Relaxed point defects in Er2OS2 (P21/c)

Each is one defect in a periodic cell, named by the atoms that it adds and removes. Nearby atoms may have rearranged, and its site needn't be the most stable one. Unless it was free, the lattice is the bulk crystal's, which may come from another functional.

Er in place of one O atom (Er25O11S24, charge +1, atomic moments summing to 1.7 μB), loosely relaxed in r2SCAN:
60
Lattice="1.1266 6.799 -6.6913 8.1789 -6.799 -0.0012 -7.0523 -6.799 -6.69" pbc="T T T"
S -4.507 -0.895 -12.843
Er -3.256 -3.014 -11.651
Er 2.472 -5.77 -11.282
O 0.917 -7.4 -11.074
S 0.313 -4.283 -10.538
S -2.982 -5.333 -10.275
S 3.11 -1.862 -10.163
S -3.11 1.665 -10.232
S -1.836 -1.435 -9.813
S -5.096 -2.482 -9.504
Er 0.774 -7.959 -8.934
O 2.464 0.62 -8.905
Er 0.858 -1.083 -8.82
Er -3.72 -7.152 -8.369
Er -1.701 -3.721 -8.382
Er 4.119 -3.375 -8.421
Er -3.853 -0.315 -8.372
Er 4.469 -0.213 -8.35
Er -1.156 2.846 -8.417
Er 1.895 -11.241 -7.928
Er 2.107 2.423 -7.796
O 0.266 -9.696 -7.737
Er 1.483 -4.792 -7.657
O 0.246 -2.941 -7.659
O 0.488 3.958 -7.66
S -0.727 -6.104 -7.503
S -0.105 0.795 -7.115
S -3.656 -4.884 -6.907
S 4.656 1.894 -6.818
S 4.813 -5.097 -6.716
S 5.766 -2.021 -6.554
S -2.426 -8.739 -6.477
S 2.278 -7.504 -6.547
S -2.4 -1.843 -6.515
S 2.568 -1.147 -6.335
O 1.849 -10.748 -5.756
Er 0.222 -9.195 -5.576
O 1.835 -4.174 -5.608
O 1.954 2.781 -5.623
Er 0.322 -2.496 -5.484
Er 0.367 4.351 -5.485
Er 3.76 -9.746 -5.207
Er -2.186 -6.45 -5.032
Er 3.78 -3.157 -4.978
Er 6.094 0.322 -5.026
Er 6.15 -6.538 -4.924
Er 1.443 0.908 -4.551
O -0.344 -7.355 -4.377
Er 1.396 -5.969 -4.377
O -0.147 -0.687 -4.31
S -0.802 -4.369 -3.906
S 7.427 -4.357 -3.856
S 4.11 -5.364 -3.543
S 5.224 -1.611 -3.228
S 5.242 -8.478 -3.111
S 2.034 -2.539 -2.811
O 1.402 0.549 -2.36
Er -0.147 -1.021 -2.129
Er 5.462 -3.803 -1.683
S 6.73 -5.987 -0.585

Er in place of one O atom (Er25O11S24, charge +3), loosely relaxed in r2SCAN:
60
Lattice="1.1266 6.799 -6.6913 8.1789 -6.799 -0.0012 -7.0523 -6.799 -6.69" pbc="T T T"
S -4.475 -1.154 -13.053
Er 2.506 -6.2 -11.66
Er -3.237 -3.09 -11.664
O 0.926 -7.529 -11.105
S 0.524 -4.345 -10.387
S -2.951 1.477 -10.37
S -2.906 -5.309 -10.218
S 3.28 -1.753 -10.04
S -1.766 -1.537 -9.824
Er 3.109 -4.157 -9.739
S -5.031 -2.454 -9.523
Er 0.846 -7.952 -8.93
O 2.427 0.632 -8.788
Er 0.816 -0.977 -8.68
Er -3.777 -0.364 -8.419
Er -1.472 3.057 -8.428
Er -3.701 -7.171 -8.349
Er -1.605 -3.759 -8.343
Er 4.467 -0.29 -8.237
Er 2 -11.175 -7.901
Er 1.996 2.489 -7.8
O 0.365 -9.666 -7.669
O 0.351 3.981 -7.697
O 0.358 -2.964 -7.589
S -0.65 -6.16 -7.423
Er 1.504 -4.855 -7.4
S 4.273 -4.648 -7.283
S -0.362 0.965 -7.16
S -3.62 -4.831 -6.877
S 4.698 1.872 -6.813
S -2.307 -1.739 -6.557
S 2.397 -7.532 -6.46
S 5.81 -1.934 -6.468
S -2.363 -8.776 -6.426
S 2.478 -0.998 -6.222
O 1.919 2.726 -5.622
Er 0.287 -9.159 -5.526
O 1.796 -4.144 -5.46
Er 0.245 4.195 -5.515
O 1.929 -10.785 -5.447
Er 0.31 -2.464 -5.372
Er 3.934 -9.608 -5.214
Er -2.063 -6.487 -5.025
Er 6.2 -6.412 -4.952
Er 3.737 -3.064 -5.029
Er 6.106 0.306 -4.981
Er 1.475 0.907 -4.49
O -0.254 -7.384 -4.27
O -0.171 -0.595 -4.304
Er 1.428 -5.928 -4.221
S -0.851 -4.352 -3.844
S 7.434 -4.343 -3.743
S 4.126 -5.3 -3.566
S 5.253 -1.606 -3.178
S 5.335 -8.302 -3.147
S 1.998 -2.489 -2.848
O 1.434 0.606 -2.303
Er -0.172 -0.991 -2.114
Er 5.517 -3.791 -1.65
S 6.848 -5.923 -0.469

Er in place of one O atom (Er25O11S24, charge +5), loosely relaxed in r2SCAN:
60
Lattice="1.1266 6.799 -6.6913 8.1789 -6.799 -0.0012 -7.0523 -6.799 -6.69" pbc="T T T"
S -4.454 -1.216 -13.101
Er 2.523 -6.16 -11.878
Er -3.232 -3.107 -11.645
O 0.977 -7.539 -11.201
S -3.127 1.311 -10.401
S -2.851 -5.294 -10.189
S 3.27 -1.656 -10.157
S 0.8 -4.878 -10.033
Er 3.149 -3.996 -9.754
S -1.664 -1.671 -9.809
S -5.012 -2.244 -9.54
Er 0.722 -7.919 -9.01
O 2.407 0.651 -8.763
Er 0.8 -0.959 -8.635
Er -1.452 3.072 -8.444
Er -3.696 -7.171 -8.329
Er -3.508 -0.43 -8.318
Er -1.628 -3.816 -8.243
Er 4.45 -0.288 -8.247
Er 2.009 -11.09 -8.031
Er 2.032 2.515 -7.776
O 0.356 -9.601 -7.739
O 0.358 3.963 -7.715
O 0.342 -2.979 -7.552
S 4.159 -4.627 -7.393
S -0.701 -6.211 -7.312
Er 1.446 -4.839 -7.279
S -0.464 0.951 -7.171
S -3.694 -4.841 -6.853
S 4.703 1.847 -6.804
S 2.418 -7.433 -6.581
S 5.8 -1.98 -6.487
S -2.249 -1.777 -6.484
S -2.351 -8.824 -6.4
S 2.469 -0.999 -6.251
Er 0.344 -9.021 -5.634
O 1.925 2.7 -5.603
O 1.868 -10.704 -5.467
Er 0.257 4.175 -5.536
O 1.775 -4.095 -5.392
Er 0.302 -2.437 -5.327
Er 3.954 -9.611 -5.246
Er -2.103 -6.533 -4.994
Er 3.716 -3.044 -5.02
Er 6.098 0.249 -5.032
Er 6.215 -6.399 -4.883
Er 1.513 0.881 -4.483
O -0.164 -0.573 -4.269
O -0.273 -7.36 -4.248
Er 1.37 -5.872 -4.174
S -0.95 -4.346 -3.88
S 7.468 -4.319 -3.727
S 4.113 -5.286 -3.576
S 5.296 -8.316 -3.154
S 5.241 -1.594 -3.203
S 2.007 -2.48 -2.849
O 1.452 0.626 -2.302
Er -0.151 -0.986 -2.099
Er 5.487 -3.782 -1.661
S 6.847 -5.874 -0.513

Er in place of one O atom (Er25O11S24, charge -1, atomic moments summing to 1.6 μB), loosely relaxed in r2SCAN:
60
Lattice="1.1266 6.799 -6.6913 8.1789 -6.799 -0.0012 -7.0523 -6.799 -6.69" pbc="T T T"
S -4.499 -1.028 -12.948
Er -3.233 -3.088 -11.703
Er 2.551 -5.931 -11.438
O 0.952 -7.415 -11.055
S -3.084 1.265 -10.36
S -2.914 -5.309 -10.26
S 0.671 -4.194 -10.34
S -1.77 -1.613 -9.831
S -5.064 -2.475 -9.519
Er 3.504 -3.838 -9.221
Er 0.797 -7.95 -8.918
O 2.407 0.561 -8.854
Er 0.921 -1.177 -8.765
Er -3.698 -7.186 -8.365
Er -3.776 -0.397 -8.376
Er -1.489 3.102 -8.415
Er -1.694 -3.729 -8.297
Er 4.423 -0.454 -8.285
Er 2.013 -11.182 -7.859
Er 1.95 2.387 -7.799
O 0.343 -9.692 -7.708
O 0.389 3.973 -7.677
S -0.781 -6.157 -7.561
Er 1.45 -4.832 -7.484
O 0.171 -2.952 -7.497
S -0.293 0.859 -7.264
S 4.57 -4.9 -6.978
S -3.618 -4.954 -6.885
S 4.667 1.823 -6.869
S 2.215 -7.372 -6.635
S -2.37 -8.814 -6.468
S -2.427 -1.784 -6.481
S 5.86 -1.908 -6.415
S 2.483 -0.956 -6.148
O 2.005 -10.733 -5.65
O 1.92 2.758 -5.646
Er 0.382 -9.164 -5.541
O 1.788 -4.105 -5.504
Er 0.307 4.329 -5.515
Er 0.286 -2.435 -5.379
Er 3.731 -3.103 -5.092
Er 4.061 -9.918 -5.001
Er -2.134 -6.561 -5.028
Er 6.127 -6.412 -4.991
Er 6.136 0.336 -5.023
Er 1.43 0.944 -4.491
O -0.3 -7.378 -4.315
Er 1.395 -5.923 -4.291
O -0.158 -0.569 -4.335
S -0.98 -4.332 -3.947
S 7.42 -4.307 -3.81
S 2.257 -8.424 -3.7
S 4.075 -5.283 -3.547
S 5.214 -1.631 -3.213
S 5.46 -8.156 -3.047
S 1.942 -2.54 -2.808
O 1.427 0.597 -2.319
Er -0.194 -0.977 -2.115
Er 5.506 -3.834 -1.68
S 6.856 -5.896 -0.439

Er in place of one O atom (Er25O11S24, charge -3), relaxed in r2SCAN:
60
Lattice="1.1266 6.799 -6.6913 8.1789 -6.799 -0.0012 -7.0523 -6.799 -6.69" pbc="T T T"
S -4.593 -0.892 -12.863
Er -3.271 -2.996 -11.651
Er 2.485 -5.767 -11.179
O 0.89 -7.39 -11.085
S 0.273 -4.277 -10.601
S -3.006 -5.316 -10.258
S -3.073 1.582 -10.261
S 3.226 -1.793 -10.216
S -1.807 -1.478 -9.817
S -5.152 -2.527 -9.523
Er 0.77 -7.928 -8.931
O 2.458 0.619 -8.887
Er 1.028 -1.171 -8.805
Er 4.312 -3.382 -8.493
Er -1.103 2.699 -8.549
Er -3.734 -7.127 -8.365
Er -1.653 -3.723 -8.381
Er -3.85 -0.329 -8.388
Er 4.493 -0.178 -8.343
Er 1.872 -11.236 -7.906
Er 2.074 2.415 -7.776
O 0.238 -9.694 -7.731
Er 1.66 -4.72 -7.672
O 0.446 3.938 -7.659
O 0.281 -2.937 -7.645
S -0.647 -6.06 -7.501
S -0.132 0.733 -7.09
S -3.661 -4.904 -6.929
S 4.626 1.941 -6.789
S 4.717 -5.136 -6.725
S 2.272 -7.514 -6.59
S 5.748 -1.976 -6.569
S -2.436 -8.697 -6.484
S -2.381 -1.913 -6.488
S 2.527 -0.983 -6.136
O 1.837 -10.771 -5.746
Er 0.263 -9.185 -5.561
O 1.833 -4.14 -5.564
O 1.908 2.788 -5.609
Er 0.33 -2.458 -5.498
Er 0.304 4.35 -5.497
Er 3.765 -9.818 -5.157
Er 3.778 -3.17 -5.074
Er 6.097 -6.556 -4.956
Er -2.152 -6.445 -5.015
Er 6.031 0.292 -5.036
Er 1.399 0.937 -4.514
O -0.31 -7.377 -4.377
Er 1.452 -5.99 -4.393
O -0.186 -0.679 -4.277
S -0.723 -4.377 -3.953
S 7.365 -4.345 -3.87
S 4.094 -5.338 -3.546
S 5.202 -1.582 -3.232
S 5.27 -8.499 -3.101
S 2.029 -2.532 -2.745
O 1.362 0.549 -2.333
Er -0.193 -1.04 -2.109
Er 5.397 -3.763 -1.701
S 6.662 -5.971 -0.648

Er in place of one O atom (Er25O11S24, charge +2, atomic moments summing to 1 μB), relaxed in r2SCAN:
60
Lattice="1.1266 6.799 -6.6913 8.1789 -6.799 -0.0012 -7.0523 -6.799 -6.69" pbc="T T T"
S -4.506 -0.898 -12.857
Er -3.25 -3.012 -11.66
Er 2.479 -5.777 -11.322
O 0.92 -7.403 -11.062
S 0.322 -4.307 -10.528
S -2.979 -5.315 -10.266
S -3.093 1.608 -10.26
S 3.076 -1.914 -10.106
S -1.812 -1.457 -9.825
S -5.103 -2.443 -9.518
Er 0.756 -7.956 -8.918
O 2.459 0.621 -8.914
Er 0.839 -1.053 -8.821
Er 4.202 -3.472 -8.479
Er -1.107 2.827 -8.451
Er -3.727 -7.149 -8.374
Er -1.685 -3.733 -8.388
Er -3.799 -0.399 -8.361
Er 4.435 -0.212 -8.342
Er 1.891 -11.232 -7.94
Er 2.113 2.424 -7.785
O 0.261 -9.689 -7.741
Er 1.492 -4.739 -7.658
O 0.263 -2.915 -7.664
O 0.489 3.959 -7.661
S -0.682 -6.086 -7.472
S -0.122 0.802 -7.102
S -3.647 -4.87 -6.909
S 4.657 1.888 -6.82
S 4.758 -5.143 -6.717
S 5.73 -2.038 -6.581
S -2.422 -8.736 -6.486
S 2.292 -7.533 -6.534
S -2.388 -1.833 -6.512
S 2.551 -1.074 -6.265
O 1.843 -10.75 -5.763
Er 0.208 -9.204 -5.568
O 1.833 -4.149 -5.617
O 1.954 2.788 -5.618
Er 0.321 -2.465 -5.481
Er 0.365 4.35 -5.485
Er 3.743 -9.726 -5.234
Er -2.173 -6.451 -5.05
Er 3.75 -3.129 -4.977
Er 6.094 0.326 -5.016
Er 6.146 -6.531 -4.893
Er 1.439 0.916 -4.547
O -0.333 -7.355 -4.379
Er 1.392 -5.961 -4.386
O -0.171 -0.68 -4.286
S -0.793 -4.366 -3.929
S 7.414 -4.344 -3.854
S 4.097 -5.36 -3.536
S 5.227 -1.602 -3.229
S 5.196 -8.501 -3.115
S 2.034 -2.54 -2.807
O 1.402 0.559 -2.357
Er -0.137 -1.014 -2.113
Er 5.458 -3.803 -1.686
S 6.736 -5.984 -0.568

Er in place of one O atom (Er25O11S24, charge +4, atomic moments summing to 0.7 μB), loosely relaxed in r2SCAN:
60
Lattice="1.1266 6.799 -6.6913 8.1789 -6.799 -0.0012 -7.0523 -6.799 -6.69" pbc="T T T"
S -4.468 -1.16 -13.059
Er 2.499 -6.168 -11.755
Er -3.235 -3.093 -11.664
O 0.95 -7.501 -11.096
S -2.997 1.428 -10.375
S 0.581 -4.4 -10.335
S -2.899 -5.306 -10.211
S 3.288 -1.728 -10.088
S -1.735 -1.571 -9.824
Er 3.121 -4.099 -9.746
S -5.026 -2.376 -9.525
Er 0.787 -7.979 -8.928
O 2.424 0.626 -8.784
Er 0.808 -0.974 -8.671
Er -3.676 -0.389 -8.383
Er -1.461 3.065 -8.429
Er -3.7 -7.177 -8.345
Er -1.609 -3.774 -8.327
Er 4.463 -0.299 -8.236
Er 2.014 -11.155 -7.958
Er 1.999 2.486 -7.793
O 0.356 -9.668 -7.676
O 0.355 3.974 -7.692
O 0.35 -2.97 -7.571
S -0.662 -6.174 -7.42
Er 1.478 -4.835 -7.355
S 4.217 -4.62 -7.332
S -0.393 0.96 -7.159
S -3.63 -4.837 -6.877
S 4.698 1.852 -6.805
S 2.396 -7.499 -6.51
S 5.815 -1.951 -6.459
S -2.286 -1.741 -6.538
S -2.361 -8.792 -6.424
S 2.472 -1.004 -6.236
O 1.92 2.724 -5.617
O 1.931 -10.767 -5.46
Er 0.289 -9.157 -5.534
Er 0.262 4.208 -5.512
O 1.779 -4.133 -5.439
Er 0.301 -2.454 -5.35
Er 3.955 -9.621 -5.233
Er -2.072 -6.504 -5.024
Er 3.724 -3.05 -5.02
Er 6.102 0.292 -4.976
Er 6.213 -6.408 -4.916
Er 1.489 0.898 -4.493
O -0.258 -7.386 -4.273
O -0.165 -0.588 -4.288
Er 1.409 -5.921 -4.21
S -0.881 -4.358 -3.85
S 7.455 -4.326 -3.732
S 4.12 -5.298 -3.572
S 5.251 -1.613 -3.179
S 5.327 -8.311 -3.147
S 2.001 -2.498 -2.843
O 1.442 0.606 -2.305
Er -0.16 -0.997 -2.107
Er 5.499 -3.803 -1.648
S 6.85 -5.919 -0.482

Er in place of one O atom (Er25O11S24, charge -2, atomic moments summing to 0.9 μB), loosely relaxed in r2SCAN:
60
Lattice="1.1266 6.799 -6.6913 8.1789 -6.799 -0.0012 -7.0523 -6.799 -6.69" pbc="T T T"
S -4.552 -0.895 -12.841
Er -3.264 -3.01 -11.646
Er 2.476 -5.766 -11.206
O 0.896 -7.389 -11.081
S 0.288 -4.273 -10.572
S -2.989 -5.316 -10.258
S -3.068 1.595 -10.258
S 3.168 -1.828 -10.227
S -1.82 -1.482 -9.823
S -5.131 -2.516 -9.517
Er 0.775 -7.921 -8.927
O 2.449 0.614 -8.896
Er 0.974 -1.144 -8.817
Er 4.281 -3.357 -8.498
Er -1.112 2.728 -8.503
Er -3.727 -7.138 -8.366
Er -1.654 -3.72 -8.37
Er -3.848 -0.326 -8.39
Er 4.46 -0.209 -8.347
Er 1.882 -11.233 -7.909
Er 2.071 2.407 -7.775
O 0.25 -9.691 -7.739
Er 1.644 -4.723 -7.671
O 0.286 -2.932 -7.647
O 0.463 3.949 -7.648
S -0.65 -6.061 -7.479
S -0.112 0.736 -7.101
S -3.661 -4.898 -6.936
S 4.639 1.924 -6.808
S 4.756 -5.135 -6.734
S 2.279 -7.504 -6.577
S 5.761 -1.981 -6.558
S -2.431 -8.72 -6.486
S -2.379 -1.897 -6.497
S 2.532 -0.979 -6.129
O 1.838 -10.766 -5.749
Er 0.249 -9.186 -5.573
O 1.817 -4.156 -5.564
O 1.925 2.788 -5.61
Er 0.331 -2.458 -5.489
Er 0.326 4.354 -5.489
Er 3.76 -9.805 -5.171
Er 3.761 -3.171 -5.089
Er -2.179 -6.444 -5.032
Er 6.052 0.302 -5.039
Er 6.103 -6.558 -4.942
Er 1.407 0.931 -4.514
O -0.332 -7.37 -4.386
Er 1.416 -5.985 -4.394
O -0.184 -0.676 -4.275
S -0.762 -4.379 -3.946
S 7.37 -4.345 -3.875
S 4.09 -5.353 -3.545
S 5.205 -1.592 -3.235
S 5.257 -8.496 -3.106
S 2.023 -2.542 -2.756
O 1.372 0.549 -2.335
Er -0.177 -1.037 -2.108
Er 5.424 -3.775 -1.706
S 6.689 -5.972 -0.628

Er in place of one S atom (Er25O12S23, charge +1), loosely relaxed in r2SCAN:
60
Lattice="1.1266 6.799 -6.6913 8.1789 -6.799 -0.0012 -7.0523 -6.799 -6.69" pbc="T T T"
S -4.641 -0.851 -12.746
Er -3.24 -2.982 -11.612
Er 1.732 -5.751 -11.385
O 0.628 -7.536 -10.981
Er -3.673 0.96 -11.011
S -0.107 -4.09 -10.663
S -3.079 -5.242 -10.075
S -1.995 -0.943 -9.893
S 3.119 -2.467 -9.522
O 2.716 -6.095 -9.382
S -5.15 -2.582 -9.405
O 2.523 0.629 -8.972
Er 0.806 -7.922 -8.843
Er 0.911 -0.893 -8.838
Er -1.485 2.987 -8.486
Er -3.866 -7.177 -8.251
Er -1.51 -3.735 -8.299
Er 4.397 -0.345 -8.335
Er 4.213 -7.36 -8.149
Er 2.041 -4.372 -7.932
Er 1.995 2.457 -7.805
Er 1.915 -11.25 -7.739
O 0.403 -2.768 -7.741
O 0.359 4 -7.694
O 0.335 -9.658 -7.583
S -0.184 -5.857 -7.372
S -0.174 0.937 -7.146
S 4.68 -4.981 -7.024
S 4.595 1.92 -6.827
S -3.583 -4.927 -6.666
S -2.261 -1.876 -6.482
S 5.785 -1.943 -6.534
S -2.361 -8.62 -6.417
S 2.437 -7.651 -6.17
S 2.647 -0.833 -6.038
O 1.998 -3.977 -5.747
O 1.929 2.875 -5.613
O 1.964 -10.944 -5.476
Er 0.43 -2.356 -5.523
Er 0.22 4.334 -5.521
Er 0.36 -9.181 -5.41
Er -1.783 -6.284 -5.129
Er 3.899 -9.604 -4.99
Er 6.159 -6.386 -5.03
Er 3.866 -3.072 -5.036
Er 5.733 0.233 -4.952
Er 1.501 -5.731 -4.451
Er 1.4 1.05 -4.439
O -0.078 -7.364 -4.295
O -0.161 -0.567 -4.35
S -0.675 -4.218 -3.869
S 7.325 -4.276 -3.811
S 4.098 -5.281 -3.544
S 5.3 -8.243 -3.133
S 5.15 -1.554 -3.046
S 1.979 -2.49 -2.772
Er -0.263 -1.005 -2.182
O 1.31 0.592 -2.246
Er 5.455 -3.754 -1.57
S 6.686 -5.947 -0.545

Er in place of one S atom (Er25O12S23, charge +3), loosely relaxed in r2SCAN:
60
Lattice="1.1266 6.799 -6.6913 8.1789 -6.799 -0.0012 -7.0523 -6.799 -6.69" pbc="T T T"
S -4.545 -0.828 -12.849
Er -3.264 -2.934 -11.664
Er 2.419 -5.765 -11.26
O 0.875 -7.379 -11.1
S 0.29 -4.214 -10.56
S -2.984 -5.253 -10.268
S -3.106 1.707 -10.25
S -1.818 -1.385 -9.814
S -5.094 -2.519 -9.478
O 2.42 -6.183 -9.084
O 2.532 0.583 -8.976
Er 0.842 -7.834 -8.933
Er 1.003 -1.121 -8.831
Er 4.288 -3.139 -8.682
Er -3.743 -7.13 -8.396
Er -1.641 -3.709 -8.387
Er -3.902 -0.367 -8.406
Er -1.155 2.781 -8.378
Er 4.457 -0.04 -8.258
Er 1.864 -11.221 -7.922
O 0.307 -9.61 -7.757
Er 1.597 -4.595 -7.768
Er 2.071 2.433 -7.807
O 0.26 -2.861 -7.651
O 0.43 3.982 -7.692
S -0.48 -6.012 -7.326
S -0.119 0.783 -7.129
S 4.644 -4.957 -6.881
S -3.573 -4.919 -6.917
S 4.652 2.021 -6.824
S 5.719 -1.946 -6.625
S -2.395 -8.653 -6.486
S -2.358 -1.787 -6.545
S 2.435 -7.617 -6.24
S 2.553 -0.936 -6.174
O 1.847 -10.73 -5.735
O 1.861 -4.045 -5.663
O 1.941 2.841 -5.652
Er 0.236 -9.181 -5.6
Er 0.313 -2.4 -5.487
Er 0.352 4.398 -5.514
Er 3.816 -9.8 -5.372
Er -2.091 -6.454 -5.011
Er 6.114 -6.438 -4.976
Er 3.754 -3.024 -4.994
Er 6.063 0.394 -5.012
Er 1.394 1 -4.54
Er 1.41 -5.838 -4.443
O -0.172 -7.416 -4.309
O -0.28 -0.636 -4.255
S -0.815 -4.319 -3.879
S 7.364 -4.273 -3.914
S 4.102 -5.276 -3.566
S 4.871 -8.477 -3.232
S 5.241 -1.516 -3.228
S 2.016 -2.521 -2.802
O 1.386 0.594 -2.363
Er -0.12 -0.974 -2.107
Er 5.491 -3.701 -1.71
S 6.669 -5.948 -0.637

Er in place of one S atom (Er25O12S23, charge +5), loosely relaxed in r2SCAN:
60
Lattice="1.1266 6.799 -6.6913 8.1789 -6.799 -0.0012 -7.0523 -6.799 -6.69" pbc="T T T"
S -4.553 -0.807 -12.864
Er -3.295 -2.926 -11.657
Er 2.535 -5.743 -11.246
O 0.857 -7.219 -11.14
S -2.805 -5.207 -10.271
S -3.124 1.682 -10.182
S 1.954 -3.275 -9.929
S -1.823 -1.446 -9.802
S -5.09 -2.534 -9.498
O 2.354 -6.235 -9.058
Er 0.813 -7.854 -9.015
O 2.56 0.531 -8.961
Er 0.792 -1.086 -8.847
Er 4.103 -3.096 -8.547
Er 4.235 -7.173 -8.391
Er -3.695 -7.1 -8.411
Er -1.16 2.787 -8.366
Er 4.565 0.017 -8.3
Er -1.841 -3.672 -8.229
Er 1.81 -11.218 -7.981
O 0.258 -9.602 -7.824
Er 2.089 2.436 -7.834
O 0.453 3.975 -7.714
Er 1.483 -4.732 -7.623
O 0.098 -2.985 -7.604
S -0.635 -6.099 -7.472
S -0.066 0.781 -7.066
S 4.655 -4.966 -6.882
S -3.677 -4.946 -6.848
S 2.643 -1.43 -6.769
S 4.606 1.989 -6.78
S 5.807 -2.01 -6.58
S -2.414 -8.701 -6.461
S -2.465 -1.77 -6.468
S 2.387 -7.567 -6.227
O 1.762 -10.752 -5.856
Er 0.249 -9.033 -5.716
O 1.93 2.855 -5.669
O 1.783 -4.099 -5.585
Er 0.366 4.44 -5.556
Er 0.241 -2.461 -5.479
Er 3.686 -9.814 -5.318
Er 5.993 0.203 -5.132
Er -2.164 -6.433 -5.001
Er 6.124 -6.431 -4.979
Er 3.743 -3.108 -4.986
Er 1.36 1.06 -4.533
Er 1.367 -5.849 -4.374
O -0.26 -7.34 -4.34
O -0.239 -0.629 -4.288
S -0.854 -4.316 -3.858
S 7.392 -4.26 -3.937
S 4.122 -5.301 -3.599
S 5.205 -1.555 -3.284
S 4.778 -8.573 -3.165
S 2.05 -2.506 -2.843
O 1.43 0.6 -2.405
Er -0.075 -0.987 -2.131
Er 5.437 -3.697 -1.715
S 6.582 -5.974 -0.715

Er in place of one S atom (Er25O12S23, charge -1), loosely relaxed in r2SCAN:
60
Lattice="1.1266 6.799 -6.6913 8.1789 -6.799 -0.0012 -7.0523 -6.799 -6.69" pbc="T T T"
S -4.561 -0.843 -12.845
Er -3.274 -2.963 -11.667
Er 2.454 -5.759 -11.231
O 0.872 -7.38 -11.102
S 0.276 -4.245 -10.576
S -3.006 -5.282 -10.262
S -3.116 1.683 -10.218
S -1.841 -1.444 -9.832
S -5.108 -2.493 -9.508
O 2.384 -6.225 -9.081
O 2.558 0.627 -8.977
Er 0.831 -7.802 -8.906
Er 1.082 -1.133 -8.814
Er 4.077 -3.064 -8.589
Er -3.798 -7.119 -8.373
Er -1.636 -3.713 -8.355
Er -3.865 -0.304 -8.396
Er 4.577 -0.032 -8.383
Er -1.252 2.902 -8.441
Er 1.881 -11.19 -7.934
Er 2.019 2.431 -7.84
O 0.297 -9.601 -7.737
Er 1.706 -4.556 -7.744
O 0.455 4.016 -7.679
O 0.238 -2.864 -7.643
S -0.459 -5.974 -7.293
S -0.132 0.827 -7.145
S 4.675 -4.965 -6.869
S -3.596 -4.91 -6.885
S 4.651 2.036 -6.815
S 5.764 -1.911 -6.594
S -2.407 -8.631 -6.48
S -2.4 -1.851 -6.527
S 2.441 -7.65 -6.31
S 2.571 -1.012 -6.283
O 1.843 -10.78 -5.768
O 1.927 2.822 -5.658
O 1.834 -4.097 -5.6
Er 0.288 -9.193 -5.538
Er 0.312 -2.444 -5.492
Er 0.323 4.387 -5.515
Er 3.746 -9.746 -5.174
Er 3.804 -3.087 -5.078
Er 6.086 -6.466 -5.045
Er -2.115 -6.424 -4.973
Er 6.041 0.351 -5.04
Er 1.396 0.953 -4.583
Er 1.444 -5.928 -4.449
O -0.206 -7.417 -4.304
O -0.218 -0.625 -4.336
S -0.78 -4.342 -3.867
S 7.388 -4.299 -3.89
S 4.143 -5.246 -3.602
S 5.147 -8.426 -3.166
S 5.228 -1.496 -3.199
S 1.991 -2.481 -2.811
O 1.346 0.596 -2.375
Er -0.223 -0.979 -2.165
Er 5.461 -3.688 -1.71
S 6.679 -5.913 -0.641

Er in place of one S atom (Er25O12S23, charge -3), loosely relaxed in r2SCAN:
60
Lattice="1.1266 6.799 -6.6913 8.1789 -6.799 -0.0012 -7.0523 -6.799 -6.69" pbc="T T T"
S -4.59 -0.944 -12.999
Er -3.27 -2.971 -11.676
Er 2.58 -5.883 -11.318
O 0.93 -7.397 -11.103
S 0.626 -4.11 -10.392
S -3.047 1.558 -10.354
S -2.926 -5.266 -10.283
S -1.751 -1.522 -9.825
Er 3.48 -3.311 -9.559
S -5.069 -2.513 -9.496
O 2.444 -6.231 -9.13
Er 0.874 -7.828 -8.942
O 2.425 0.623 -8.856
Er 1.041 -1.184 -8.773
Er -3.819 -0.293 -8.468
Er -3.744 -7.114 -8.386
Er -1.575 -3.717 -8.369
Er -1.492 3.021 -8.444
Er 4.353 -0.341 -8.28
Er 1.926 -11.144 -7.865
Er 1.954 2.464 -7.822
O 0.322 -9.596 -7.732
O 0.35 4.042 -7.719
Er 1.677 -4.723 -7.575
S -0.607 -6.097 -7.458
O 0.28 -2.955 -7.509
S 4.523 -4.789 -7.098
S -0.231 0.963 -7.114
S -3.593 -4.882 -6.926
S 4.626 1.961 -6.883
S -2.286 -1.726 -6.575
S -2.4 -8.677 -6.454
S 5.847 -1.861 -6.459
S 2.431 -7.516 -6.39
S 2.471 -0.881 -6.052
O 1.916 -10.665 -5.655
O 1.891 2.836 -5.644
Er 0.325 -9.073 -5.545
O 1.83 -4.09 -5.513
Er 0.237 4.362 -5.548
Er 0.3 -2.423 -5.397
Er 3.904 -9.65 -5.317
Er 6.086 -6.383 -5.059
Er 3.757 -3.058 -5.122
Er 6.103 0.375 -5.071
Er -2.11 -6.441 -4.961
Er 1.364 1.023 -4.516
O -0.232 -7.327 -4.329
Er 1.465 -5.949 -4.312
O -0.281 -0.562 -4.286
S -0.838 -4.31 -3.829
S 7.365 -4.264 -3.805
S 4.09 -5.259 -3.573
S 5.052 -8.378 -3.183
S 5.21 -1.539 -3.223
S 1.941 -2.453 -2.81
O 1.368 0.651 -2.335
Er -0.242 -0.927 -2.116
Er 5.47 -3.716 -1.694
S 6.77 -5.84 -0.501
